Relaxed surfaces of Zn2Si2AsP3 (C2)

Miller indices refer to the conventional cell with roughly a = 12.0 Å, b = 5.5 Å, c = 5.5 Å, beta = 117.0°. A slab's termination, or an adsorbate's site, needn't be the most stable one. Unless it was free, the lattice is the bulk crystal's, which may come from another functional.

A (11-1) slab (3 As, 9 P, 6 Si and 6 Zn atoms), relaxed in r2SCAN+rVV10 with the first 8 atoms held:
24
Lattice="6.5022 0 0 -2.0147 6.2091 0 0 0 23.6222" pbc="T T F"
P 3.884 0.827 10.802
Zn -0.329 6.178 10.8
Si 3.913 3.084 10.906
P -0.457 3.821 10.939
P 2.8 3.814 12.721
As 0.615 0.791 12.822
Si 0.657 3.13 12.78
Zn 2.822 6.161 12.782
P -0.25 3.887 6.688
P 3.883 0.603 7.022
Zn 4.263 2.925 7.356
Si -0.11 5.871 7.489
P 0.55 0.78 8.846
Si 4.914 0.044 8.929
Zn 0.534 3.156 8.867
As 2.838 3.917 9.009
P -0.391 3.915 14.61
P 3.81 0.744 14.789
Zn 3.869 3.144 14.757
Si -0.328 6.168 14.762
Zn 0.938 2.883 16.21
Si 3.155 5.842 16.155
P 0.631 0.57 16.636
As 2.994 3.795 17.052

A (30-1) slab (6 As, 18 P, 12 Si and 12 Zn atoms), relaxed in r2SCAN+rVV10:
48
Lattice="5.4079 0 0 0 15.1725 0 0 0 23.5014" pbc="T T F"
P 4.096 9.739 6.707
P 3.871 5.888 6.823
As 4.183 13.42 6.755
P 4.048 1.894 7.039
Zn 5.078 4.011 7.375
Zn 5.13 7.744 7.411
Si 5.12 11.429 7.497
Si 5.224 0.131 7.601
Si 2.921 5.839 8.799
Zn 2.834 9.563 8.755
P 1.536 0.131 8.934
Si 2.821 2.006 8.92
As 1.526 3.93 8.893
Zn 2.802 13.33 8.89
P 1.501 7.619 8.959
P 1.396 11.457 8.957
P 4.162 5.815 10.728
Zn 0.041 0.062 10.808
P 4.084 1.967 10.795
Si 0.168 7.583 10.802
As 4.237 9.524 10.79
P 4.198 13.233 10.816
Zn 0.091 3.862 10.869
Si 0.173 11.445 10.862
Zn 2.795 5.676 12.633
Si 2.877 13.266 12.64
As 1.533 0.014 12.712
Si 2.872 1.955 12.699
P 1.38 7.571 12.707
Zn 2.745 9.476 12.694
P 1.494 11.478 12.686
P 1.458 3.722 12.773
P 4.205 1.919 14.542
P 4.1 13.253 14.544
As 4.23 5.608 14.608
Si 0.117 7.532 14.582
P 4.24 9.407 14.567
Zn 0.098 11.381 14.611
Si 0.217 3.699 14.703
Zn 0.13 15.148 14.746
Si 2.52 9.407 15.9
Si 2.416 13.282 16.004
Zn 2.426 1.794 16.09
Zn 2.374 5.527 16.126
P 1.344 7.644 16.462
P 1.167 3.65 16.679
As 1.479 11.29 16.746
P 1.392 14.971 16.795

A (11-1) slab (3 As, 9 P, 6 Si and 6 Zn atoms), relaxed in r2SCAN+rVV10 with the first 8 atoms held:
24
Lattice="6.5022 0 0 -2.0147 6.2091 0 0 0 23.6499" pbc="T T F"
P 2.8 3.814 10.8
As 0.615 0.791 10.901
Si 0.657 3.13 10.86
Zn 2.822 6.161 10.861
Zn 3.935 3.054 12.711
P -0.369 3.911 12.712
P 3.807 0.697 12.849
Si -0.341 6.169 12.816
P 0.628 0.673 6.654
As 3.032 3.859 6.915
Zn 0.853 2.828 7.44
Si 3.306 6.113 7.481
Zn -0.421 6.189 8.761
P 3.831 0.803 8.862
Si 3.899 3.073 8.952
P -0.476 3.839 9.045
P 0.558 0.7 14.627
Si 2.906 6.203 14.71
Zn 0.492 3.052 14.783
As 2.812 3.858 14.762
Si 4.356 2.924 16.204
Zn -0.084 5.914 16.226
P 4.052 0.75 16.627
P -0.316 3.723 16.967

A (101) slab (6 As, 18 P, 12 Si and 12 Zn atoms), relaxed in r2SCAN+rVV10:
48
Lattice="5.4079 0 0 0 15.0845 0 0 0 23.5525" pbc="T T F"
P 4.155 9.471 6.694
As 4.344 13.388 6.722
P 3.996 5.829 6.827
P 4.156 2.23 7.046
Zn 3.059 11.45 7.37
Zn 3.022 0.166 7.453
Si 3.119 7.777 7.454
Si 3.027 4.022 7.621
Zn 5.263 9.747 8.828
Si 5.33 13.438 8.81
P 1.236 0.209 8.931
Si 0.016 2.078 8.898
P 1.288 3.958 8.948
Zn 5.321 5.842 8.867
P 1.3 11.619 8.938
As 1.352 7.79 8.951
P 4.043 13.403 10.716
As 4.09 2.143 10.832
P 3.919 9.719 10.791
Si 2.666 11.611 10.76
Zn 2.601 0.195 10.857
Zn 2.655 4.099 10.919
P 4.013 6.024 10.853
Si 2.673 7.842 10.902
Zn 5.359 9.71 12.633
Si 5.377 5.967 12.651
P 1.309 7.785 12.699
As 1.386 11.666 12.72
Zn 5.305 13.614 12.696
P 1.339 0.406 12.836
Si 5.369 2.198 12.792
P 1.215 4.09 12.761
P 4.004 2.189 14.614
As 4.056 6.019 14.601
P 3.992 9.851 14.605
P 3.94 13.6 14.621
Si 2.626 0.371 14.743
Zn 2.559 4.062 14.725
Zn 2.617 7.967 14.685
Si 2.72 11.73 14.654
Si 0.323 9.787 15.931
Si 0.415 6.032 16.098
Zn 0.318 13.643 16.1
Zn 0.355 2.359 16.183
P 1.452 11.579 16.507
P 1.292 7.98 16.726
As 1.64 0.421 16.83
P 1.451 4.338 16.859

A (210) slab (6 As, 18 P, 12 Si and 12 Zn atoms), relaxed in r2SCAN+rVV10 with the first 16 atoms held:
48
Lattice="5.4264 0 0 0.0613 15.102 0 0 0 23.4758" pbc="T T F"
Zn 1.457 6.409 10.744
P 2.775 8.352 10.745
As 2.744 0.699 10.844
Zn 1.348 2.688 10.801
P 2.857 4.51 10.808
Si 1.455 10.172 10.838
P 2.693 12.063 10.81
Si 1.412 13.921 10.81
Zn 4.201 12.023 12.631
P 0.092 13.967 12.632
Si 4.137 0.685 12.725
P 5.375 2.575 12.697
Si 4.094 4.433 12.697
As 0.061 6.314 12.732
Zn 4.092 8.303 12.688
P 0.174 10.124 12.695
P 2.915 12.32 6.676
P 2.681 0.796 6.876
As 2.903 4.484 6.905
P 3.066 8.352 6.857
Zn 1.925 10.302 7.349
Zn 1.71 6.584 7.44
Si 1.839 13.961 7.489
Si 1.711 2.639 7.582
Zn 4.142 0.757 8.827
Si 4.037 8.308 8.827
Zn 4.014 12.14 8.828
P 5.396 2.72 8.886
Si 4.127 4.602 8.925
P 5.369 6.459 8.923
As 0.054 10.187 8.917
P 0.148 13.962 8.938
P 2.763 4.474 14.548
P 2.839 0.676 14.57
Zn 1.36 2.579 14.635
P 2.692 8.165 14.59
Si 1.408 9.99 14.599
As 2.732 11.938 14.595
Zn 1.413 13.959 14.603
Si 1.391 6.297 14.708
Si 4.547 11.957 15.944
Si 4.504 0.623 16.048
Zn 4.505 8.091 16.041
Zn 4.556 4.389 16.082
P 0.214 10.139 16.494
P 0.366 6.271 16.649
P 0.088 13.809 16.642
As 0.217 2.35 16.884

A (001) slab (6 As, 18 P, 12 Si and 12 Zn atoms), relaxed in r2SCAN+rVV10:
48
Lattice="5.4079 0 0 0 11.8267 0 0 0 28.4478" pbc="T T F"
As 0.812 11.15 7.17
Zn 0.25 1.626 8.004
P 1.321 3.743 8.059
Zn 3.571 7.157 8.141
P 4.429 9.763 8.217
Si 5.31 5.487 8.756
Si 2.598 11.191 8.825
P 3.767 1.265 9.29
P 1.417 7.153 9.322
Si 2.613 3.145 9.851
Si 0.224 8.981 10.005
P 4.077 4.74 10.529
P 1.464 10.691 10.683
Zn 5.306 0.642 11.095
Zn 2.679 6.496 11.206
As 1.396 2.471 11.761
As 4.182 8.349 11.762
Zn 5.373 4.294 12.428
Zn 2.769 10.19 12.536
P 4.123 0.179 13.1
P 1.374 6.07 13.112
Si 2.75 1.894 13.616
Si 0.058 7.816 13.65
P 3.983 3.694 14.2
P 1.279 9.604 14.248
Si 2.762 5.483 14.797
Si 0.046 11.404 14.832
P 1.419 1.292 15.348
P 4.078 7.228 15.336
Zn 0.065 3.109 15.912
Zn 2.669 9.004 16.02
As 1.478 4.949 16.686
As 4.1 10.827 16.686
Zn 5.383 6.802 17.242
Zn 2.602 0.829 17.353
P 4.168 2.608 17.765
P 1.373 8.558 17.919
Si 2.928 4.317 18.443
Si 5.317 10.153 18.597
P 4.121 6.146 19.126
P 1.063 0.206 19.158
Si 5.302 2.108 19.623
Si 2.606 7.812 19.692
P 1.725 3.536 20.231
Zn 0.867 6.141 20.306
P 4.025 9.555 20.389
Zn 2.954 11.673 20.444
As 3.516 2.148 21.278

A (100) slab (6 As, 18 P, 12 Si and 12 Zn atoms), relaxed in r2SCAN+rVV10 with the first 20 atoms held:
48
Lattice="5.4264 0 0 0 10.8159 0 0 0 29.7497" pbc="T T F"
As 2.744 1.249 12.24
P 0.031 4.095 12.24
As 2.744 6.657 12.24
P 0.031 9.503 12.24
Zn 1.348 2.704 13.597
Si 4.137 5.334 13.577
Zn 1.348 8.112 13.597
Si 4.137 10.742 13.577
P 5.375 1.299 14.876
P 2.857 4.003 14.873
P 5.375 6.707 14.876
P 2.857 9.411 14.873
Zn 1.457 0 16.153
Si 4.094 2.63 16.173
Zn 1.457 5.408 16.153
Si 4.094 8.038 16.173
P 2.775 1.391 17.51
As 0.061 3.953 17.51
P 2.775 6.799 17.51
As 0.061 9.361 17.51
As 4.936 8.929 6.844
P 3.13 7.357 6.91
Si 1.39 8.119 8.219
Zn 4.236 10.619 8.439
Zn 3.803 5.824 8.471
Si 2.171 2.033 8.573
P 2.636 4.037 9.482
P 0.213 1.36 9.577
P 0.219 6.708 9.576
P 2.579 9.453 9.633
Zn 4.164 2.712 10.846
Zn 4.153 8.104 10.843
Si 1.368 5.316 10.897
Si 1.332 10.753 10.931
Si 1.473 8.049 18.819
Zn 4.068 0.008 18.903
Si 1.438 2.612 18.852
Zn 4.08 5.402 18.907
P 0.227 6.75 20.118
P 2.587 4.004 20.173
P 2.593 9.472 20.173
P 0.169 1.334 20.267
Si 0.634 10.145 21.177
Zn 4.429 3.119 21.279
Zn 3.993 7.912 21.31
Si 1.413 5.413 21.531
P 5.1 4.652 22.84
As 3.292 6.224 22.906

A (100) slab (6 As, 18 P, 12 Si and 12 Zn atoms), relaxed in r2SCAN+rVV10:
48
Lattice="5.4079 0 0 0 10.8528 0 0 0 29.7529" pbc="T T F"
P 3.68 0.738 6.874
P 1.916 2.183 6.909
Si 0.1 1.422 8.175
Zn 2.452 3.828 8.43
Zn 3.041 10.034 8.422
Si 4.791 6.128 8.455
As 4.262 8.19 9.423
P 1.239 0.042 9.591
As 4.278 2.803 9.648
P 1.275 5.493 9.592
Zn 2.734 1.346 10.915
Zn 2.759 6.799 10.875
Si 0.113 9.522 10.936
Si 0.161 4.148 11.013
P 4.151 5.408 12.238
P 1.473 8.258 12.22
P 4.145 10.788 12.217
P 1.48 2.838 12.271
Zn 0.039 1.438 13.505
Si 2.844 4.1 13.55
Zn 0.06 6.888 13.518
Si 2.823 9.523 13.536
As 1.494 0.061 14.876
P 4.083 2.765 14.88
As 1.506 5.488 14.876
P 4.083 8.21 14.873
Si 2.823 1.453 16.217
Zn 0.06 4.088 16.235
Si 2.844 6.875 16.203
Zn 0.039 9.537 16.248
P 4.145 0.188 17.536
P 1.473 2.717 17.533
P 4.151 5.567 17.515
P 1.48 8.137 17.482
Si 0.161 6.827 18.74
Si 0.113 1.453 18.817
Zn 2.734 9.63 18.838
Zn 2.759 4.176 18.878
As 4.278 8.173 20.105
P 1.239 0.081 20.162
P 1.275 5.482 20.161
As 4.262 2.785 20.33
Zn 3.041 0.942 21.331
Si 4.791 4.848 21.298
Zn 2.452 7.147 21.323
Si 0.1 9.554 21.578
P 1.916 8.793 22.844
P 3.68 10.237 22.879

A (11-1) slab (5 As, 15 P, 10 Si and 10 Zn atoms), relaxed in r2SCAN+rVV10 with the first 16 atoms held:
40
Lattice="6.5022 0 0 -2.0147 6.2091 0 0 0 31.3109" pbc="T T F"
Zn 3.935 3.054 12.711
P -0.369 3.911 12.712
P 3.807 0.697 12.849
Si -0.341 6.169 12.816
P 0.561 0.689 14.631
Si 4.92 0.006 14.691
Zn 0.584 3.037 14.692
As 2.864 3.875 14.732
P 3.895 0.787 16.542
Zn -0.319 6.139 16.541
Si 3.923 3.044 16.647
P -0.447 3.781 16.68
Si 0.667 3.091 18.521
P 2.81 3.774 18.461
Zn 2.833 6.121 18.522
As 0.626 0.751 18.562
P 0.645 0.672 6.64
As 3.056 3.847 6.902
Zn 0.876 2.823 7.441
Si 3.331 6.101 7.476
Zn -0.394 6.176 8.736
P 3.857 0.787 8.863
Si 3.924 3.058 8.936
P -0.453 3.83 9.049
P 2.825 3.793 10.782
As 0.634 0.788 10.87
Si 0.671 3.134 10.879
Zn 2.832 6.14 10.88
Zn 3.94 2.998 20.369
P -0.355 3.874 20.392
P 3.845 0.643 20.511
Si -0.312 6.138 20.465
P 0.59 0.658 22.286
As 2.838 3.813 22.427
Si 2.939 6.158 22.376
Zn 0.519 3.007 22.456
Si 4.383 2.878 23.868
Zn -0.055 5.871 23.886
P 4.083 0.704 24.292
P -0.294 3.683 24.636

A (11-1) slab (5 As, 15 P, 10 Si and 10 Zn atoms), relaxed in r2SCAN+rVV10 with the first 16 atoms held:
40
Lattice="6.5022 0 0 -2.0147 6.2091 0 0 0 31.2831" pbc="T T F"
P 2.8 3.814 12.721
As 0.615 0.791 12.822
Si 0.657 3.13 12.78
Zn 2.822 6.161 12.782
Zn 3.935 3.054 14.631
P -0.369 3.911 14.632
Si -0.341 6.169 14.736
P 3.807 0.697 14.77
Si 4.92 0.006 16.611
P 0.561 0.689 16.551
Zn 0.584 3.037 16.612
As 2.864 3.875 16.652
P 3.895 0.787 18.463
Zn -0.319 6.139 18.461
Si 3.923 3.044 18.567
P -0.447 3.781 18.6
P -0.251 3.878 6.675
P 3.893 0.588 7.017
Zn 4.271 2.911 7.362
Si -0.102 5.857 7.482
P 0.56 0.771 8.84
Zn 0.543 3.149 8.85
Si 4.927 0.026 8.923
As 2.846 3.899 9.013
P 3.909 0.807 10.8
Zn -0.314 6.192 10.798
Si 3.912 3.066 10.92
P -0.458 3.818 10.919
Si 0.665 3.071 20.424
P 2.813 3.767 20.413
Zn 2.857 6.129 20.428
As 0.659 0.73 20.495
P -0.37 3.856 22.267
Zn 3.893 3.089 22.442
Si -0.299 6.109 22.438
P 3.839 0.688 22.452
Si 3.182 5.788 23.824
Zn 0.964 2.826 23.865
P 0.659 0.514 24.311
As 3.008 3.746 24.73
